Relaxed crystal structures

RbAuBr6 (F-43m), relaxed in r2SCAN+rVV10:
{"group": "F-43m", "cell": {"a": 10.254}, "sites": [["Rb", "4c", 0.25, 0.25, 0.25], ["Au", "4a", 0, 0, 0], ["Br", "24f", 0.2447, 0, 0]]}
